Relaxed structures: Pnma GeSe(100) on R-3m Th3N4(0001)

3 cells of GeSe(100) on 4 of Th3N4(0001), with [010] along [1-210]; the film is strained by +2.3% and −2.2% in the plane and +0.4% along its normal. The learned potential PET-MAD placed the film on the substrate, for up to three pairs of terminations. DFT then relaxed up to 6 Å on each side of the interface, with the rest of the substrate held and the rest of the film rigid, and the same atoms of each slab alone.

The interface (30 Ge, 32 N, 30 Se and 24 Th atoms), relaxed in r2SCAN+rVV10:
116
Lattice="3.872 0 0 0 13.413 0 0 0 57.6" pbc="T T F"
N 1.919 1.102 6.973
N 3.855 4.456 6.973
N 1.919 7.809 6.973
N 3.855 11.162 6.973
Th 3.855 2.219 7.544
Th 1.919 5.572 7.544
Th 3.855 8.925 7.544
Th 1.919 12.279 7.544
N 1.941 3.352 9.367
N 0.005 6.705 9.367
N 1.941 10.058 9.367
N 0.005 13.411 9.367
Th 1.921 1.105 10.577
Th 3.857 4.458 10.577
Th 1.921 7.812 10.577
Th 3.857 11.165 10.577
N 0 2.236 11.76
N 1.936 5.589 11.76
N 0 8.942 11.76
N 1.936 12.295 11.76
Th 0 0 13.604
Th 1.936 3.353 13.604
Th 0 6.707 13.604
Th 1.936 10.06 13.604
N 1.936 1.118 14.18
N 0 4.471 14.18
N 1.936 7.824 14.18
N 0 11.178 14.18
N 0 0 16.055
N 1.936 3.353 16.055
N 0 6.707 16.055
N 1.936 10.06 16.055
Th 1.936 1.118 16.631
Th 0 4.471 16.631
Th 1.936 7.824 16.631
Th 0 11.178 16.631
N 0 2.236 18.475
N 1.936 5.589 18.475
N 0 8.942 18.475
N 1.936 12.295 18.475
Th 3.871 6.695 19.635
Th 1.933 10.046 19.647
Th 3.871 13.411 19.631
Th 1.935 3.401 19.769
N 3.872 4.533 20.721
N 1.934 7.843 20.795
N 0.003 11.257 20.884
N 1.936 0.847 21.02
Th 1.934 5.651 22.612
Th 0.001 8.936 22.57
Th 1.934 12.248 22.591
N 1.935 3.351 22.694
Th 3.87 2.209 22.862
N 1.937 10.049 23.024
N 3.87 6.724 23.052
N 3.87 13.272 23.553
Ge 3.87 13.308 25.466
Se 1.933 1.77 25.615
Ge 3.869 4.529 25.646
Se 1.933 6.221 25.852
Ge 3.867 9.358 25.867
Se 1.932 11.002 26.221
Se 3.868 3.917 28.044
Ge 1.932 2.155 28.154
Se 3.867 8.46 28.198
Ge 1.932 6.745 28.394
Se 3.866 13.218 28.613
Ge 1.93 11.587 28.857
Ge 3.867 1.26 31.33
Ge 3.867 5.731 31.33
Ge 3.867 10.202 31.33
Se 1.928 4.055 31.587
Se 1.928 8.526 31.587
Se 1.928 12.997 31.587
Se 3.865 1.82 33.831
Se 3.865 6.29 33.831
Se 3.865 10.761 33.831
Ge 1.928 3.498 34.087
Ge 1.928 7.969 34.087
Ge 1.928 12.44 34.087
Ge 3.862 0.073 36.804
Ge 3.862 4.544 36.804
Ge 3.862 9.015 36.804
Se 1.93 1.749 37.062
Se 1.93 6.22 37.062
Se 1.93 10.691 37.062
Se 3.866 3.983 39.301
Se 3.866 8.454 39.301
Se 3.866 12.925 39.301
Ge 1.931 2.305 39.558
Ge 1.931 6.776 39.558
Ge 1.931 11.247 39.558
Ge 3.867 1.26 42.276
Ge 3.867 5.731 42.276
Ge 3.867 10.202 42.276
Se 1.928 4.055 42.532
Se 1.928 8.526 42.532
Se 1.928 12.997 42.532
Se 3.865 1.82 44.776
Se 3.865 6.29 44.776
Se 3.865 10.761 44.776
Ge 1.928 3.498 45.033
Ge 1.928 7.969 45.033
Ge 1.928 12.44 45.033
Ge 3.827 0.067 47.882
Ge 3.827 4.538 47.882
Ge 3.827 9.009 47.882
Se 1.896 1.768 48.068
Se 1.896 6.239 48.068
Se 1.896 10.71 48.068
Se 3.832 3.992 50.354
Se 3.832 8.463 50.354
Se 3.832 12.934 50.354
Ge 1.895 2.29 50.54
Ge 1.895 6.761 50.54
Ge 1.895 11.232 50.54

The strained slab of Pnma GeSe(100) alone (30 Ge and 30 Se atoms), relaxed in r2SCAN+rVV10:
60
Lattice="3.872 0 0 0 13.413 0 0 0 38.4" pbc="T T F"
Ge 3.855 4.437 6.874
Ge 3.855 8.908 6.874
Ge 3.854 13.379 6.875
Se 1.918 1.673 7.048
Se 1.919 6.143 7.047
Se 1.919 10.614 7.046
Se 3.854 3.913 9.341
Se 3.854 8.383 9.342
Se 3.855 12.855 9.342
Ge 1.918 2.206 9.534
Ge 1.918 6.677 9.534
Ge 1.918 11.148 9.533
Ge 3.862 1.176 12.353
Ge 3.862 5.647 12.353
Ge 3.862 10.118 12.353
Se 1.923 3.97 12.61
Se 1.923 8.441 12.61
Se 1.923 12.912 12.61
Se 3.861 1.735 14.853
Se 3.861 6.206 14.853
Se 3.861 10.677 14.853
Ge 1.923 3.414 15.11
Ge 1.923 7.885 15.11
Ge 1.923 12.356 15.11
Ge 3.857 4.46 17.827
Ge 3.857 8.931 17.827
Ge 3.857 13.402 17.827
Se 1.925 1.665 18.085
Se 1.925 6.136 18.085
Se 1.925 10.607 18.085
Se 3.861 3.899 20.324
Se 3.861 8.37 20.324
Se 3.861 12.841 20.324
Ge 1.926 2.221 20.581
Ge 1.926 6.692 20.581
Ge 1.926 11.163 20.581
Ge 3.862 1.176 23.299
Ge 3.862 5.647 23.299
Ge 3.862 10.118 23.299
Se 1.923 3.97 23.555
Se 1.923 8.441 23.555
Se 1.923 12.912 23.555
Se 3.861 1.735 25.799
Se 3.861 6.206 25.799
Se 3.861 10.677 25.799
Ge 1.923 3.414 26.055
Ge 1.923 7.885 26.055
Ge 1.923 12.356 26.055
Ge 3.822 4.453 28.905
Ge 3.822 8.924 28.905
Ge 3.822 13.395 28.905
Se 1.891 1.683 29.091
Se 1.891 6.154 29.091
Se 1.891 10.625 29.091
Se 3.827 3.908 31.377
Se 3.827 8.379 31.377
Se 3.827 12.85 31.377
Ge 1.89 2.205 31.563
Ge 1.89 6.676 31.563
Ge 1.89 11.147 31.563
